Relaxed surfaces of Sn3Te2Se (P-3m1)

Miller indices refer to the conventional cell with roughly a = 4.4 Å, c = 10.6 Å. A slab's termination, or an adsorbate's site, needn't be the most stable one. Unless it was free, the lattice is the bulk crystal's, which may come from another functional.

A (10-12) slab (5 Se, 15 Sn and 10 Te atoms), relaxed in PBEsol:
30
Lattice="4.3708 0 0 0 13.0562 0 0 0 26.8049" pbc="T T F"
Te 2.185 6.399 7.174
Sn 0 4.165 7.299
Te 2.185 10.89 7.262
Se 2.185 2.096 7.386
Sn 0 8.686 7.366
Sn 0 0.095 7.48
Sn 2.185 2 10.198
Sn 2.185 6.465 10.193
Te 0 4.228 10.266
Te 0 8.705 10.337
Sn 2.185 10.956 10.293
Se 0 13.004 10.267
Sn 0 12.839 13.319
Te 2.185 2.03 13.42
Sn 0 4.277 13.402
Te 2.185 6.524 13.385
Se 2.185 10.805 13.402
Sn 0 8.772 13.486
Te 0 4.326 16.539
Se 0 8.607 16.538
Sn 2.185 10.655 16.511
Te 0 12.905 16.468
Sn 2.185 2.089 16.612
Sn 2.185 6.554 16.606
Sn 0 8.46 19.325
Se 2.185 6.458 19.419
Sn 0 12.924 19.439
Sn 0 4.39 19.506
Te 2.185 10.721 19.543
Te 2.185 2.156 19.631

A (10-13) slab (10 Se, 30 Sn and 20 Te atoms), relaxed in PBEsol:
60
Lattice="8.7415 0 0 2.1854 15.5596 0 0 0 27.2188" pbc="T T F"
Sn 8.754 0.225 7.424
Te 2.21 2.081 7.628
Te 6.535 2.074 7.626
Sn 8.747 4.11 8.184
Sn 4.407 4.336 8.303
Se 2.231 6.308 8.575
Se 6.514 6.304 8.58
Sn 4.375 8.226 8.978
Sn 8.792 8.264 8.968
Te 2.181 10.571 9.136
Te 6.569 10.562 9.152
Sn 4.42 12.679 9.785
Sn 8.73 12.661 9.775
Te 6.559 14.99 10.147
Te 2.189 14.968 10.268
Sn 2.224 1.556 10.616
Sn 6.536 1.56 10.615
Se 8.74 3.659 10.915
Se 4.375 3.651 10.959
Sn 2.145 5.634 11.268
Sn 6.604 5.641 11.278
Te 4.371 7.83 11.898
Te 8.743 7.84 11.877
Sn 2.207 10.066 12.085
Sn 6.538 10.063 12.099
Te 8.758 12.249 12.684
Te 4.356 12.253 12.689
Sn 6.564 14.476 13.091
Sn 2.181 14.501 13.298
Se 2.185 0.874 13.609
Se 6.556 0.874 13.609
Sn 4.376 2.806 13.921
Sn 8.734 2.831 14.128
Te 2.2 5.054 14.53
Te 6.539 5.058 14.535
Sn 4.349 7.241 15.133
Sn 8.76 7.244 15.12
Te 2.185 9.477 15.321
Te 6.554 9.467 15.342
Sn 8.694 11.666 15.94
Sn 4.411 11.673 15.951
Se 6.558 13.648 16.304
Se 2.181 13.656 16.26
Sn 2.147 0.191 16.602
Sn 6.576 0.187 16.604
Te 4.367 2.339 16.951
Te 8.739 2.317 17.071
Sn 2.136 4.628 17.434
Sn 6.568 4.646 17.444
Te 4.375 6.736 18.083
Te 8.729 6.745 18.067
Sn 2.181 9.081 18.24
Sn 6.506 9.043 18.251
Se 4.325 10.999 18.644
Se 8.783 11.003 18.639
Sn 2.149 12.971 18.916
Sn 6.551 13.197 19.034
Te 4.346 15.226 19.591
Te 8.763 15.233 19.593
Sn 4.359 1.522 19.795

A (10-10) slab (4 Se, 12 Sn and 8 Te atoms), relaxed in PBEsol:
24
Lattice="4.3708 0 0 0 10.6374 0 0 0 30.6825" pbc="T T F"
Sn 2.185 3.761 7.603
Te 0 1.894 8.367
Se 2.185 5.316 9.773
Sn 2.185 0.005 9.887
Sn 0 3.799 10.852
Te 0 8.736 10.865
Te 2.185 1.811 12.169
Sn 2.185 6.977 12.312
Sn 0 10.581 13.335
Se 0 5.334 13.48
Te 2.185 8.816 14.749
Sn 2.185 3.692 14.768
Te 0 1.821 15.933
Sn 0 6.945 15.914
Se 2.185 5.304 17.203
Sn 2.185 0.056 17.347
Sn 0 3.661 18.37
Te 0 8.827 18.514
Te 2.185 1.901 19.817
Sn 2.185 6.839 19.83
Sn 0 10.632 20.796
Se 0 5.321 20.909
Te 2.185 8.743 22.315
Sn 0 6.876 23.08

A (01-11) slab (8 Se, 24 Sn and 16 Te atoms), relaxed in PBEsol:
48
Lattice="4.3708 0 0 0 22.5816 0 0 0 28.6539" pbc="T T F"
Sn 2.185 4.088 7.532
Sn 2.185 11.351 7.507
Sn 2.185 18.633 7.674
Te 0 2.598 8.868
Te 0 9.97 8.931
Te 2.185 13.929 8.873
Te 2.185 21.269 8.913
Se 2.185 6.337 8.998
Se 0 17.578 9.053
Sn 0 5.275 10.532
Sn 0 12.679 10.541
Sn 0 20.064 10.645
Sn 2.185 1.22 10.876
Sn 2.185 16.415 10.948
Sn 2.185 8.647 10.99
Te 2.185 3.88 12.458
Se 0 7.566 12.507
Te 2.185 11.271 12.556
Te 0 15.099 12.579
Se 2.185 18.824 12.566
Te 0 22.561 12.57
Sn 0 2.65 14.178
Sn 0 17.803 14.183
Sn 0 10.005 14.272
Sn 2.185 6.362 14.382
Sn 2.185 13.717 14.476
Sn 2.185 21.145 14.471
Te 2.185 1.267 16.075
Te 0 5.095 16.098
Se 2.185 8.801 16.147
Te 2.185 16.387 16.084
Se 0 20.124 16.088
Te 0 12.486 16.196
Sn 0 7.72 17.664
Sn 0 22.533 17.706
Sn 0 15.146 17.778
Sn 2.185 18.884 18.008
Sn 2.185 3.687 18.113
Sn 2.185 11.091 18.122
Se 2.185 21.37 19.601
Te 2.185 6.397 19.723
Se 0 10.03 19.656
Te 0 17.68 19.741
Te 0 2.437 19.781
Te 2.185 13.769 19.786
Sn 0 20.316 20.98
Sn 0 5.015 21.147
Sn 0 12.279 21.122

A (11-21) slab (10 Se, 30 Sn and 20 Te atoms), relaxed in PBEsol:
60
Lattice="11.5003 0 0 -4.9834 14.2971 0 0 0 24.9833" pbc="T T F"
Sn 0.088 0.055 7.432
Te 0.915 2.802 7.482
Te -1.593 10.02 7.487
Sn -0.822 12.814 7.943
Sn 1.783 5.999 8.108
Se 2.448 8.764 8.308
Se 4.925 1.692 8.401
Sn 3.098 11.63 8.641
Sn 5.55 4.402 8.704
Te 9.057 0.365 8.884
Te 6.44 7.574 8.851
Sn 7.525 10.365 9.154
Sn 10.052 3.333 9.256
Te -0.745 6.359 9.594
Te -3.161 13.48 9.713
Sn 0.113 9.321 9.833
Sn 2.659 2.158 9.927
Se 0.838 12.251 10.112
Se 3.299 5.099 10.234
Sn 3.999 8.029 10.503
Sn 6.31 0.969 10.656
Te 4.692 11.012 11.038
Te 7.274 3.873 11.062
Sn 8.004 6.957 11.263
Sn 5.531 14.044 11.414
Te -0.007 2.704 11.738
Te -2.512 9.883 11.692
Sn 0.782 5.73 12.08
Sn -1.542 12.969 12.264
Se 4.127 1.393 12.45
Se 1.56 8.606 12.533
Sn 2.245 11.328 12.72
Sn 4.904 4.269 12.903
Te 5.693 7.295 13.246
Te 8.198 0.116 13.291
Sn 6.673 10.252 13.569
Sn 9.182 3.042 13.721
Te -1.588 6.126 13.921
Te -3.989 13.284 13.945
Sn -0.623 9.03 14.327
Sn 1.688 1.97 14.48
Se 2.388 4.9 14.75
Se -0.135 12.045 14.871
Sn 3.028 7.842 15.056
Sn 5.574 0.678 15.151
Te 3.864 10.816 15.27
Te 6.432 3.64 15.389
Sn 7.135 6.666 15.727
Sn 4.679 13.932 15.829
Te -0.754 2.425 16.132
Te 8.13 9.634 16.099
Sn 0.136 5.597 16.279
Sn -2.395 12.666 16.342
Se 0.761 8.307 16.583
Se 3.239 1.235 16.675
Sn 3.903 4 16.875
Sn 1.525 11.482 17.04
Te 4.771 7.197 17.502
Te 2.296 14.276 17.496
Sn 5.598 9.944 17.551

A (0001) slab (2 Se, 6 Sn and 4 Te atoms), relaxed in PBEsol:
12
Lattice="4.3708 0 0 0 7.5704 0 0 0 24.9174" pbc="T T F"
Sn 0 7.527 7.534
Te 0 4.98 8.937
Te 2.185 1.294 8.98
Sn 2.185 6.182 10.657
Sn 0 2.593 11.027
Se 0 0.032 12.457
Se 2.185 3.753 12.461
Sn 2.185 1.192 13.89
Sn 0 5.174 14.26
Te 0 2.491 15.938
Te 2.185 6.376 15.98
Sn 2.185 3.829 17.384

A (10-14) slab (10 Se, 30 Sn and 20 Te atoms), relaxed in PBEsol:
60
Lattice="8.7415 0 0 0 18.5039 0 0 0 25.16" pbc="T T F"
Se 8.735 9.159 7.308
Sn 8.727 0.173 7.433
Te 2.194 2.022 7.904
Te 6.534 2.029 7.92
Sn 1.97 10.974 7.936
Sn 6.802 10.986 7.923
Te 0.015 13.177 8.407
Te 4.356 13.314 8.483
Sn 8.736 3.979 8.758
Sn 4.343 4.169 8.898
Se 2.229 6.071 9.44
Se 6.494 6.089 9.407
Sn 6.459 15.328 9.379
Sn 2.358 15.352 9.407
Sn 0 8.002 9.792
Sn 4.292 7.877 9.968
Te 4.363 17.508 10.003
Te 0.008 17.504 10.11
Sn 2.209 1.113 10.735
Sn 6.556 1.116 10.754
Te 2.161 10.128 10.761
Te 6.566 10.122 10.757
Sn 4.378 12.262 11.259
Sn 8.708 12.264 11.338
Se 4.367 3.099 11.411
Se 8.739 3.109 11.389
Sn 6.593 5.046 12.004
Sn 2.161 5.022 12.157
Te 2.183 14.373 12.248
Te 6.56 14.395 12.161
Te 4.373 7.149 12.912
Te 8.738 7.127 12.999
Sn 4.395 16.5 13.003
Sn 8.705 16.476 13.156
Se 2.19 18.422 13.748
Sn 6.59 9.258 13.822
Se 6.558 18.413 13.771
Sn 2.178 9.259 13.901
Sn 0 1.902 14.406
Sn 4.347 1.905 14.425
Te 4.396 11.394 14.399
Te 8.731 11.4 14.403
Te 6.548 4.018 15.05
Te 2.193 4.014 15.157
Sn 2.264 13.645 15.192
Sn 6.556 13.52 15.368
Se 4.327 15.451 15.72
Sn 0.097 6.194 15.781
Sn 4.199 6.17 15.753
Se 0.063 15.433 15.753
Sn 2.213 17.353 16.262
Sn 6.561 17.543 16.402
Te 2.2 8.207 16.677
Te 6.542 8.345 16.753
Te 0.022 0.988 17.24
Sn 4.586 10.548 17.224
Sn 8.496 10.536 17.237
Te 4.362 0.996 17.256
Sn 6.571 2.845 17.727
Se 6.562 12.363 17.851
